Relaxed crystal structures

AgPtAuO2 (P-3m1), relaxed in r2SCAN:
{"group": "P-3m1", "cell": {"a": 3.055, "c": 18.725}, "sites": [["Ag", "2d", "1/3", "2/3", 0.0595], ["Pt", "2d", "1/3", "2/3", 0.3795], ["Au", "2d", "1/3", "2/3", 0.8207], ["O", "2c", 0, 0, 0.3264], ["O", "2d", "1/3", "2/3", 0.5681]]}

AgPtAuO2 (P2/m), relaxed in r2SCAN:
{"group": "P2/m", "cell": {"a": 4.985, "b": 3.087, "c": 5.859, "beta": 117}, "sites": [["Pt", "1a", 0, 0, 0], ["Ag", "1e", 0.5, 0.5, 0], ["Au", "1f", 0, 0.5, 0.5], ["O", "2n", -0.1764, 0.5, 0.751]]}

AgPtAuO2 (P3m1), relaxed in r2SCAN:
{"group": "P3m1", "cell": {"a": 3.119, "c": 8.838}, "sites": [["Pt", "1a", 0, 0, 0], ["O", "1b", "1/3", "2/3", 0.1138], ["Ag", "1b", "1/3", "2/3", 0.3748], ["Au", "1c", "2/3", "1/3", 0.615], ["O", "1c", "2/3", "1/3", 0.8873]]}

AgPtAuO2 (P2/m), relaxed in r2SCAN:
{"group": "P2/m", "cell": {"a": 6.322, "b": 3.09, "c": 56.152, "beta": 91.38}, "sites": [["Pt", "1a", 0, 0, 0], ["Pt", "1e", 0.5, 0.5, 0], ["O", "2m", 0.3085, 0, 0.0077], ["O", "2m", 0.9663, 0, 0.0351], ["O", "2n", 0.5581, 0.5, 0.0355], ["Pt", "2n", 0.8401, 0.5, 0.053], ["Ag", "2m", 0.34, 0, 0.053], ["O", "2m", 0.7139, 0, 0.0709], ["O", "2n", 0.1219, 0.5, 0.0706], ["Pt", "2m", 0.6801, 0, 0.106], ["Pt", "2n", 0.1801, 0.5, 0.1061], ["O", "2m", 0.9886, 0, 0.1138], ["O", "2m", 0.3715, 0, 0.0983], ["O", "2m", 0.6457, 0, 0.1411], ["O", "2n", 0.2378, 0.5, 0.1416], ["Pt", "2n", 0.52, 0.5, 0.159], ["Ag", "2m", 0.0197, 0, 0.1591], ["O", "2m", 0.3945, 0, 0.177], ["O", "2n", 0.802, 0.5, 0.1765], ["Pt", "2m", 0.365, 0, 0.2122], ["Pt", "2n", 0.8628, 0.5, 0.2121], ["O", "2m", 0.672, 0, 0.22], ["O", "2m", 0.055, 0, 0.2045], ["O", "2m", 0.3372, 0, 0.2475], ["O", "2n", 0.9188, 0.5, 0.2469], ["Pt", "2n", 0.2034, 0.5, 0.2646], ["O", "2m", 0.0733, 0, 0.2823], ["Ag", "2m", 0.6953, 0, 0.2672], ["Au", "2n", 0.4877, 0.5, 0.3017], ["Ag", "2n", 0.9421, 0.5, 0.3116], ["Au", "2m", 0.6918, 0, 0.3405], ["Au", "2m", 0.2486, 0, 0.337], ["Ag", "2n", 0.9864, 0.5, 0.3679], ["Ag", "2n", 0.4649, 0.5, 0.3737], ["Au", "2m", 0.749, 0, 0.4021], ["Au", "2m", 0.2128, 0, 0.4039], ["Ag", "2n", 0.9824, 0.5, 0.4368], ["Ag", "2n", 0.4917, 0.5, 0.4339], ["Au", "2m", 0.7373, 0, 0.4679], ["Au", "2m", 0.2496, 0, 0.4673], ["Au", "1f", 0, 0.5, 0.5], ["Au", "1h", 0.5, 0.5, 0.5]]}

AgPtAuO2 (P2/m), relaxed in r2SCAN:
{"group": "P2/m", "cell": {"a": 4.645, "b": 3.126, "c": 70.174, "beta": 94.19}, "sites": [["Pt", "1a", 0, 0, 0], ["O", "2n", 0.7721, 0.5, 0.0089], ["Pt", "2n", 0.535, 0.5, 0.0317], ["O", "2m", 0.7826, 0, 0.0406], ["O", "2m", 0.2875, 0, 0.0228], ["Pt", "2m", 0.0701, 0, 0.0635], ["O", "2n", 0.8421, 0.5, 0.0724], ["O", "2n", 0.298, 0.5, 0.0546], ["Pt", "2n", 0.6051, 0.5, 0.0952], ["O", "2m", 0.8528, 0, 0.1041], ["O", "2m", 0.3575, 0, 0.0863], ["Pt", "2m", 0.14, 0, 0.127], ["O", "2n", 0.9118, 0.5, 0.1358], ["O", "2n", 0.3681, 0.5, 0.1181], ["Pt", "2n", 0.6756, 0.5, 0.1587], ["O", "2m", 0.9241, 0, 0.1674], ["O", "2m", 0.428, 0, 0.1498], ["Pt", "2m", 0.2086, 0, 0.1905], ["O", "2n", 0.986, 0.5, 0.1993], ["O", "2n", 0.4384, 0.5, 0.1815], ["Pt", "2n", 0.727, 0.5, 0.2226], ["O", "2m", 0.965, 0, 0.2323], ["O", "2m", 0.482, 0, 0.2138], ["Ag", "2m", 0.9688, 0, 0.264], ["Au", "2n", 0.4578, 0.5, 0.2549], ["Ag", "2m", 0.4956, 0, 0.2893], ["Au", "2n", 1.009, 0.5, 0.2982], ["Ag", "2m", 1.0548, 0, 0.3325], ["Au", "2n", 0.5451, 0.5, 0.324], ["Ag", "2m", 0.5842, 0, 0.3589], ["Au", "2n", 1.0934, 0.5, 0.3666], ["Ag", "2m", 1.1338, 0, 0.4005], ["Au", "2n", 0.6264, 0.5, 0.3939], ["Ag", "2m", 0.6766, 0, 0.4295], ["Au", "2n", 1.1816, 0.5, 0.4339], ["Ag", "2m", 1.0937, 0, 0.4666], ["Au", "2n", 0.5984, 0.5, 0.4657], ["Ag", "1g", 0.5, 0, 0.5], ["Au", "1f", 0, 0.5, 0.5]]}

AgPtAuO2 (P-3m1), relaxed in r2SCAN:
{"group": "P-3m1", "cell": {"a": 3.083, "c": 140.918}, "sites": [["Pt", "2c", 0, 0, 0.0154], ["Pt", "2c", 0, 0, 0.0462], ["Pt", "2c", 0, 0, 0.077], ["Pt", "2c", 0, 0, 0.1078], ["Pt", "2c", 0, 0, 0.1387], ["Pt", "2c", 0, 0, 0.1696], ["Pt", "2c", 0, 0, 0.2004], ["Pt", "2c", 0, 0, 0.2313], ["O", "2d", "1/3", "2/3", 0.0222], ["O", "2d", "1/3", "2/3", 0.053], ["O", "2d", "1/3", "2/3", 0.0838], ["O", "2d", "1/3", "2/3", 0.1146], ["O", "2d", "1/3", "2/3", 0.1455], ["O", "2d", "1/3", "2/3", 0.1764], ["O", "2d", "1/3", "2/3", 0.2072], ["O", "2d", "1/3", "2/3", 0.2385], ["O", "2d", "2/3", "1/3", 0.0086], ["O", "2d", "2/3", "1/3", 0.0394], ["O", "2d", "2/3", "1/3", 0.0702], ["O", "2d", "2/3", "1/3", 0.101], ["O", "2d", "2/3", "1/3", 0.1319], ["O", "2d", "2/3", "1/3", 0.1627], ["O", "2d", "2/3", "1/3", 0.1936], ["O", "2d", "2/3", "1/3", 0.2245], ["Ag", "2d", "1/3", "2/3", 0.2555], ["Au", "2d", "2/3", "1/3", 0.2712], ["Ag", "2c", 0, 0, 0.287], ["Au", "2d", "1/3", "2/3", 0.3028], ["Ag", "2d", "2/3", "1/3", 0.3185], ["Au", "2c", 0, 0, 0.3343], ["Ag", "2d", "1/3", "2/3", 0.3501], ["Au", "2d", "2/3", "1/3", 0.3659], ["Ag", "2c", 0, 0, 0.3817], ["Au", "2d", "1/3", "2/3", 0.3974], ["Ag", "2d", "2/3", "1/3", 0.4132], ["Au", "2c", 0, 0, 0.429], ["Ag", "2d", "1/3", "2/3", 0.4448], ["Au", "2d", "2/3", "1/3", 0.4606], ["Ag", "2c", 0, 0, 0.4764], ["Au", "2d", "1/3", "2/3", 0.492]]}

AgPtAuO2 (P2/m), relaxed in r2SCAN:
{"group": "P2/m", "cell": {"a": 6.342, "b": 3.088, "c": 55.985, "beta": 88.2}, "sites": [["Pt", "1a", 0, 0, 0], ["Pt", "1e", 0.5, 0.5, 0], ["O", "2m", 0.3044, 0, 0.0077], ["O", "2m", 0.9488, 0, 0.0352], ["O", "2n", 0.5407, 0.5, 0.0356], ["Pt", "2n", 0.8135, 0.5, 0.0531], ["Ag", "2m", 0.3134, 0, 0.0532], ["O", "2m", 0.6782, 0, 0.071], ["O", "2n", 0.0862, 0.5, 0.0707], ["Pt", "2m", 0.6269, 0, 0.1063], ["Pt", "2n", 0.127, 0.5, 0.1063], ["O", "2m", 0.9313, 0, 0.114], ["O", "2m", 0.3225, 0, 0.0986], ["O", "2m", 0.5751, 0, 0.1415], ["O", "2n", 0.1672, 0.5, 0.1419], ["Pt", "2n", 0.4403, 0.5, 0.1594], ["Ag", "2m", 0.94, 0, 0.1595], ["O", "2m", 0.3057, 0, 0.1774], ["O", "2n", 0.7133, 0.5, 0.1769], ["Pt", "2m", 0.2587, 0, 0.2127], ["Pt", "2n", 0.7566, 0.5, 0.2126], ["O", "2m", 0.5616, 0, 0.2204], ["O", "2m", 0.9528, 0, 0.205], ["O", "2m", 0.2133, 0, 0.2481], ["O", "2n", 0.7956, 0.5, 0.2475], ["Pt", "2n", 0.071, 0.5, 0.2653], ["O", "2m", 0.9329, 0, 0.283], ["Ag", "2m", 0.5628, 0, 0.2677], ["Au", "2n", 0.338, 0.5, 0.3022], ["Ag", "2n", 0.7826, 0.5, 0.3123], ["Au", "2m", 0.0822, 0, 0.337], ["Au", "2m", 0.5194, 0, 0.3416], ["Ag", "2n", 0.8077, 0.5, 0.3679], ["Ag", "2n", 0.2722, 0.5, 0.3746], ["Au", "2m", 0.5534, 0, 0.4017], ["Au", "2m", 1.0047, 0, 0.4051], ["Ag", "2n", 0.2825, 0.5, 0.433], ["Ag", "2n", 0.7553, 0.5, 0.4383], ["Au", "2m", 0.0309, 0, 0.4664], ["Au", "2m", 0.4874, 0, 0.4691], ["Au", "2n", 0.762, 0.5, 0.4973]]}

AgPtAuO2 (P2/m), relaxed in r2SCAN:
{"group": "P2/m", "cell": {"a": 7.28, "b": 3.097, "c": 48.612, "beta": 88.6}, "sites": [["Pt", "1a", 0, 0, 0], ["Pt", "1d", 0.5, 0, 0], ["O", "2m", 0.7471, 0, 0.018], ["O", "2n", 0.0438, 0.5, 0.0256], ["O", "2n", 0.4478, 0.5, 0.0256], ["Pt", "2n", 0.2413, 0.5, 0.0533], ["Ag", "2n", 0.7412, 0.5, 0.0533], ["O", "2n", 0.035, 0.5, 0.0809], ["O", "2n", 0.4387, 0.5, 0.0809], ["O", "2m", 0.7354, 0, 0.0885], ["Pt", "2m", 0.9826, 0, 0.1065], ["Pt", "2m", 0.4822, 0, 0.1065], ["O", "2m", 0.2295, 0, 0.1246], ["O", "2n", 0.93, 0.5, 0.1321], ["O", "2n", 0.5256, 0.5, 0.1322], ["Pt", "2n", 0.7241, 0.5, 0.1597], ["Ag", "2n", 0.2259, 0.5, 0.16], ["O", "2n", 0.9236, 0.5, 0.1868], ["O", "2n", 0.5194, 0.5, 0.1877], ["O", "2m", 0.2211, 0, 0.1953], ["Pt", "2m", 0.9665, 0, 0.2125], ["Pt", "2m", 0.4685, 0, 0.2135], ["O", "2m", 0.7157, 0, 0.2304], ["O", "2n", 0.0107, 0.5, 0.2378], ["O", "2n", 0.4186, 0.5, 0.2397], ["Pt", "2n", 0.1985, 0.5, 0.2672], ["Ag", "2n", 0.7246, 0.5, 0.2669], ["O", "2n", 0.3747, 0.5, 0.2968], ["Au", "2m", 0.9737, 0, 0.3008], ["Ag", "2m", 0.5766, 0, 0.3105], ["Au", "2n", 0.2318, 0.5, 0.3373], ["Au", "2n", 0.8016, 0.5, 0.3431], ["Ag", "2m", 0.036, 0, 0.3756], ["Ag", "2m", 0.4985, 0, 0.3687], ["Au", "2n", 0.2778, 0.5, 0.4062], ["Au", "2n", 0.7501, 0.5, 0.4021], ["Ag", "2m", 0.0004, 0, 0.4355], ["Ag", "2m", 0.5194, 0, 0.4371], ["Au", "2n", 0.2524, 0.5, 0.4672], ["Au", "2n", 0.7575, 0.5, 0.4687], ["Au", "1c", 0, 0, 0.5], ["Au", "1g", 0.5, 0, 0.5]]}

AgPtAuO2 (Cmc21), relaxed in r2SCAN:
{"group": "Cmc2_1", "cell": {"a": 3.117, "b": 150.386, "c": 4.624}, "sites": [["Pt", "4a", 0, 0.2426, 0.0014], ["Pt", "4a", 0, 0.7277, 0.5015], ["Pt", "4a", 0, 0.2129, 0.0015], ["Pt", "4a", 0, 0.698, 0.5015], ["Pt", "4a", 0, 0.1832, 0.0014], ["Pt", "4a", 0, 0.6684, 0.5019], ["Pt", "4a", 0, 0.1535, 1], ["Pt", "4a", 0, 0.6385, 0.4831], ["O", "4a", 0, 0.7384, 0.7627], ["O", "4a", 0, 0.7467, 0.2402], ["O", "4a", 0, 0.2236, 0.7402], ["O", "4a", 0, 0.2319, 0.2627], ["O", "4a", 0, 0.7087, 0.7627], ["O", "4a", 0, 0.7171, 0.2402], ["O", "4a", 0, 0.1939, 0.7403], ["O", "4a", 0, 0.2022, 0.2627], ["O", "4a", 0, 0.679, 0.7624], ["O", "4a", 0, 0.6874, 0.2403], ["O", "4a", 0, 0.1642, 0.7417], ["O", "4a", 0, 0.1725, 0.2631], ["O", "4a", 0, 0.6493, 0.7666], ["O", "4a", 0, 0.6577, 0.2406], ["O", "4a", 0, 0.1339, 0.7112], ["O", "4a", 0, 0.1426, 0.2468], ["Ag", "4a", 0, 0.1191, 0.674], ["Au", "4a", 0, 0.6235, 0.1741], ["Ag", "4a", 0, 0.1074, 0.1716], ["Au", "4a", 0, 0.6031, 0.6744], ["Ag", "4a", 0, 0.0869, 0.6782], ["Au", "4a", 0, 0.5912, 0.1786], ["Ag", "4a", 0, 0.075, 0.1769], ["Au", "4a", 0, 0.5707, 0.6768], ["Ag", "4a", 0, 0.0545, 0.6776], ["Au", "4a", 0, 0.5588, 0.1774], ["Ag", "4a", 0, 0.0427, 0.1776], ["Au", "4a", 0, 0.5383, 0.6776], ["Ag", "4a", 0, 0.0221, 0.6776], ["Au", "4a", 0, 0.5265, 0.1777], ["Ag", "4a", 0, 0.0103, 0.1776], ["Au", "4a", 0, 0.5059, 0.6776]]}

AgPtAuO2 (P2/m), relaxed in r2SCAN:
{"group": "P2/m", "cell": {"a": 7.259, "b": 3.09, "c": 48.954, "beta": 92.98}, "sites": [["Pt", "1a", 0, 0, 0], ["Pt", "1d", 0.5, 0, 0], ["O", "2m", 0.7563, 0, 0.018], ["O", "2n", 0.0571, 0.5, 0.0256], ["O", "2n", 0.4609, 0.5, 0.0256], ["Pt", "2n", 0.2687, 0.5, 0.0531], ["Ag", "2n", 0.7686, 0.5, 0.0531], ["O", "2n", 0.0766, 0.5, 0.0806], ["O", "2n", 0.4801, 0.5, 0.0806], ["O", "2m", 0.7809, 0, 0.0882], ["Pt", "2m", 0.0374, 0, 0.1062], ["Pt", "2m", 0.5369, 0, 0.1062], ["O", "2m", 0.2935, 0, 0.1242], ["O", "2n", 0.9978, 0.5, 0.1317], ["O", "2n", 0.5937, 0.5, 0.1318], ["Pt", "2n", 0.8061, 0.5, 0.1592], ["Ag", "2n", 0.3079, 0.5, 0.1595], ["O", "2n", 0.0193, 0.5, 0.1863], ["O", "2n", 0.6155, 0.5, 0.1871], ["O", "2m", 0.321, 0, 0.1946], ["Pt", "2m", 0.0754, 0, 0.2119], ["Pt", "2m", 0.5777, 0, 0.2128], ["O", "2m", 0.8335, 0, 0.2297], ["O", "2n", 0.132, 0.5, 0.2372], ["O", "2n", 0.5409, 0.5, 0.2388], ["Pt", "2n", 0.3362, 0.5, 0.2664], ["Ag", "2n", 0.8589, 0.5, 0.2659], ["O", "2n", 0.5246, 0.5, 0.2961], ["Au", "2m", 0.1262, 0, 0.2996], ["Ag", "2m", 0.7316, 0, 0.3094], ["Ag", "2n", 0.3984, 0.5, 0.3368], ["Au", "2n", 0.9765, 0.5, 0.3416], ["Au", "2m", 0.2196, 0, 0.3756], ["Au", "2m", 0.6892, 0, 0.3671], ["Ag", "2n", 0.4907, 0.5, 0.4042], ["Ag", "2n", 0.9434, 0.5, 0.4024], ["Au", "2m", 0.2151, 0, 0.4338], ["Au", "2m", 0.7394, 0, 0.4383], ["Au", "2n", 0.4742, 0.5, 0.4657], ["Ag", "2n", 0.0026, 0.5, 0.4698], ["Au", "2m", 0.7369, 0, 0.4985]]}

AgPtAuO2 (C2/m), relaxed in r2SCAN:
{"group": "C2/m", "cell": {"a": 58.506, "b": 3.066, "c": 6.319, "beta": 90.61}, "sites": [["Ag", "4i", 0.0602, 0, 0.2302], ["Ag", "4i", 0.1543, 0, 0.1616], ["Ag", "4i", 0.1591, 0, 0.6673], ["Ag", "4i", 0.2481, 0, 0.3048], ["Pt", "4i", 0.109, 0, 0.9633], ["Pt", "4i", 0.2043, 0, 0.4699], ["Pt", "4i", 0.2956, 0, 0.026], ["Pt", "4i", 0.3904, 0, 0.5356], ["Au", "4i", 0.0031, 0, 0.2605], ["Au", "4i", 0.0639, 0, 0.7793], ["Au", "4i", 0.4676, 0, 0.4786], ["Au", "4i", 0.4703, 0, 0.0186], ["O", "4i", 0.0877, 0, 0.4938], ["O", "4i", 0.132, 0, 0.432], ["O", "4i", 0.1818, 0, 0.937], ["O", "4i", 0.2263, 0, 0.0051], ["O", "4i", 0.2873, 0, 0.3357], ["O", "4i", 0.3047, 0, 0.7204], ["O", "4i", 0.3815, 0, 0.2253], ["O", "4i", 0.3997, 0, 0.8448]]}

AgPtAuO2 (C2/m), relaxed in r2SCAN:
{"group": "C2/m", "cell": {"a": 117.313, "b": 3.073, "c": 6.318, "beta": 90.27}, "sites": [["Au", "4i", 0.0007, 0, 0.2571], ["Au", "4i", 0.5159, 0, 0.5162], ["Au", "4i", 0.5151, 0, 0.9864], ["Au", "4i", 0.032, 0, 0.7598], ["Au", "4i", 0.03, 0, 0.2444], ["Au", "4i", 0.547, 0, 0.0171], ["Au", "4i", 0.546, 0, 0.4881], ["Au", "4i", 0.0626, 0, 0.2773], ["Ag", "4i", 0.0611, 0, 0.731], ["Ag", "4i", 0.1078, 0, 0.6583], ["Ag", "4i", 0.1104, 0, 0.1592], ["Ag", "4i", 0.1576, 0, 0.2747], ["Ag", "4i", 0.1551, 0, 0.7746], ["Ag", "4i", 0.2023, 0, 0.6682], ["Ag", "4i", 0.2047, 0, 0.1736], ["Ag", "4i", 0.2491, 0, 0.8051], ["Pt", "4i", 0.0853, 0, 0.4624], ["Pt", "4i", 0.5856, 0, 0.964], ["Pt", "4i", 0.1328, 0, 0.9673], ["Pt", "4i", 0.6327, 0, 0.4674], ["Pt", "4i", 0.1799, 0, 0.4718], ["Pt", "4i", 0.68, 0, 0.9718], ["Pt", "4i", 0.2272, 0, 0.9727], ["Pt", "4i", 0.7273, 0, 0.4767], ["O", "4i", 0.0747, 0, 0.9946], ["O", "4i", 0.0967, 0, 0.9299], ["O", "4i", 0.59, 0, 0.2736], ["O", "4i", 0.5809, 0, 0.6548], ["O", "4i", 0.1217, 0, 0.4325], ["O", "4i", 0.1437, 0, 0.5021], ["O", "4i", 0.6373, 0, 0.1584], ["O", "4i", 0.6282, 0, 0.7766], ["O", "4i", 0.169, 0, 0.0043], ["O", "4i", 0.1911, 0, 0.9394], ["O", "4i", 0.6845, 0, 0.2819], ["O", "4i", 0.6754, 0, 0.6621], ["O", "4i", 0.2161, 0, 0.4414], ["O", "4i", 0.2382, 0, 0.5064], ["O", "4i", 0.7314, 0, 0.1663], ["O", "4i", 0.7228, 0, 0.7829]]}

AgPtAuO2 (C2/m), relaxed in r2SCAN:
{"group": "C2/m", "cell": {"a": 108.451, "b": 3.122, "c": 6.409, "beta": 91.48}, "sites": [["Pt", "4i", 0.0148, 0, 0.7574], ["Pt", "4i", 0.5147, 0, 0.2575], ["Pt", "4i", 0.0443, 0, 0.2715], ["Pt", "4i", 0.5444, 0, 0.7718], ["Pt", "4i", 0.074, 0, 0.7849], ["Pt", "4i", 0.5738, 0, 0.2849], ["Pt", "4i", 0.1048, 0, 0.2945], ["Pt", "4i", 0.6037, 0, 0.7957], ["O", "4i", 0.026, 0, 0.3115], ["O", "4i", 0.0035, 0, 0.2031], ["O", "4i", 0.5119, 0, 0.5653], ["O", "4i", 0.5176, 0, 0.9498], ["O", "4i", 0.0557, 0, 0.8256], ["O", "4i", 0.0331, 0, 0.7182], ["O", "4i", 0.5415, 0, 0.0792], ["O", "4i", 0.5472, 0, 0.4637], ["O", "4i", 0.0849, 0, 0.3345], ["O", "4i", 0.0625, 0, 0.2335], ["O", "4i", 0.571, 0, 0.593], ["O", "4i", 0.5769, 0, 0.9776], ["O", "4i", 0.1155, 0, 0.8239], ["O", "4i", 0.0923, 0, 0.7425], ["O", "4i", 0.6012, 0, 0.1042], ["O", "4i", 0.6081, 0, 0.4901], ["Ag", "4i", 0.1297, 0, 0.563], ["Ag", "4i", 0.1275, 0, 0.1172], ["Au", "4i", 0.6459, 0, 0.323], ["Au", "4i", 0.644, 0, 0.8663], ["Ag", "4i", 0.1626, 0, 0.0832], ["Ag", "4i", 0.1595, 0, 0.6167], ["Au", "4i", 0.676, 0, 0.3804], ["Au", "4i", 0.6785, 0, 0.8306], ["Ag", "4i", 0.1918, 0, 0.1307], ["Ag", "4i", 0.1951, 0, 0.5879], ["Au", "4i", 0.711, 0, 0.3386], ["Au", "4i", 0.7082, 0, 0.8889], ["Ag", "4i", 0.2273, 0, 0.0941], ["Ag", "4i", 0.2242, 0, 0.6413], ["Au", "4i", 0.7403, 0, 0.3976], ["Au", "4i", 0.7435, 0, 0.8481]]}
